Relaxed crystal structures

SnClF (Pnma), relaxed in optB86b-vdW:
{"group": "Pnma", "cell": {"a": 6.182, "b": 4.323, "c": 9.919}, "sites": [["Sn", "4c", 0.2168, 0.25, 0.9107], ["Cl", "4c", 0.4048, 0.25, 0.1436], ["F", "4c", 0.8909, 0.25, 0.0159]]}

SnF2 (P212121), relaxed in optB86b-vdW:
{"group": "P2_12_12_1", "cell": {"a": 4.675, "b": 5.379, "c": 8.269}, "sites": [["Sn", "4a", 0.2164, -0.0032, 0.1221], ["F", "4a", 0.5431, 0.1071, 0.9578], ["F", "4a", 0.4259, 0.2175, 0.3023]]}

SnGeF4 (C2), relaxed in optB86b-vdW:
{"group": "C2", "cell": {"a": 7.591, "b": 4.914, "c": 5.429, "beta": 100.27}, "sites": [["Sn", "2a", 0, 0.245, 0], ["Ge", "2b", 0, 0.7951, 0.5], ["F", "4c", 0.1494, 0.914, 0.8719], ["F", "4c", 0.1464, 0.0705, 0.3905]]}

SnGeF4 (P2/c), relaxed in optB86b-vdW:
{"group": "P2/n", "cell": {"a": 7.641, "b": 4.92, "c": 5.43, "beta": 99.04}, "sites": [["Sn", "2f", 0.75, 1.0104, 0.25], ["Ge", "2e", 0.75, 0.5628, 0.75], ["F", "4g", 0.8934, 0.6851, 0.1124], ["F", "4g", 0.899, 0.8392, 0.6385]]}

SnGeF4 (C2), relaxed in rev-vdW-DF2:
{"group": "C2", "cell": {"a": 7.598, "b": 4.98, "c": 5.465, "beta": 100.39}, "sites": [["Sn", "2a", 0, 0.245, 0], ["Ge", "2b", 0, 0.8039, 0.5], ["F", "4c", 0.1493, 0.9191, 0.8718], ["F", "4c", 0.1463, 0.0759, 0.3908]]}

SnGeF4 (P21), relaxed in rev-vdW-DF2:
{"group": "P2_1", "cell": {"a": 5.557, "b": 4.944, "c": 7.62, "beta": 99.18}, "sites": [["Sn", "2a", 0.0097, 0, 0.2797], ["Ge", "2a", 0.4623, 0.4504, 0.2261], ["F", "2a", 0.0946, 0.8463, 0.5871], ["F", "2a", 0.1455, 0.3223, 0.1001], ["F", "2a", 0.3808, 0.6861, 0.8941], ["F", "2a", 0.39, 0.1714, 0.3905]]}

SnGeF4 (P21), relaxed in optB86b-vdW:
{"group": "P2_1", "cell": {"a": 5.505, "b": 4.884, "c": 7.606, "beta": 98.97}, "sites": [["Sn", "2a", 0.0091, 0, 0.279], ["Ge", "2a", 0.4626, 0.4595, 0.2264], ["F", "2a", 0.0953, 0.8516, 0.5878], ["F", "2a", 0.1453, 0.3264, 0.0998], ["F", "2a", 0.3784, 0.6953, 0.8959], ["F", "2a", 0.3919, 0.1749, 0.3897]]}

SnGeF4 (P21), relaxed in optB86b-vdW:
{"group": "P2_1", "cell": {"a": 5.343, "b": 8.127, "c": 4.535, "beta": 91.28}, "sites": [["Sn", "2a", 1.004, 0.122, 0.9502], ["Ge", "2a", 0.5087, 0.3734, 0.4967], ["F", "2a", 0.1061, 0.9587, 0.2938], ["F", "2a", 0.2289, 0.3057, 0.182], ["F", "2a", 0.5907, 0.5379, 0.2142], ["F", "2a", 0.7149, 0.216, 0.3084]]}

SnGeF4 (P21), relaxed in optB86b-vdW:
{"group": "P2_1", "cell": {"a": 8.095, "b": 4.615, "c": 5.323, "beta": 89.82}, "sites": [["Sn", "2a", 0.1288, 0.216, 0.7569], ["Ge", "2a", 0.3745, 0.7562, 0.2429], ["F", "2a", 0.9641, 0.5646, 0.8514], ["F", "2a", 0.3036, 0.4547, 0.9831], ["F", "2a", 0.5395, 0.4978, 0.3403], ["F", "2a", 0.212, 0.5847, 0.4618]]}

SnGeF4 (Aem2), relaxed in rev-vdW-DF2:
{"group": "Aem2", "cell": {"a": 9.758, "b": 6.134, "c": 6.855}, "sites": [["Sn", "4c", 0.1376, 0.25, 0], ["Ge", "4c", 0.3822, 0.25, 0.4097], ["F", "4a", 0, 0, 0.1266], ["F", "4c", 0.1907, 0.25, 0.3175], ["F", "8d", 0.3281, 0.028, 0.5843]]}
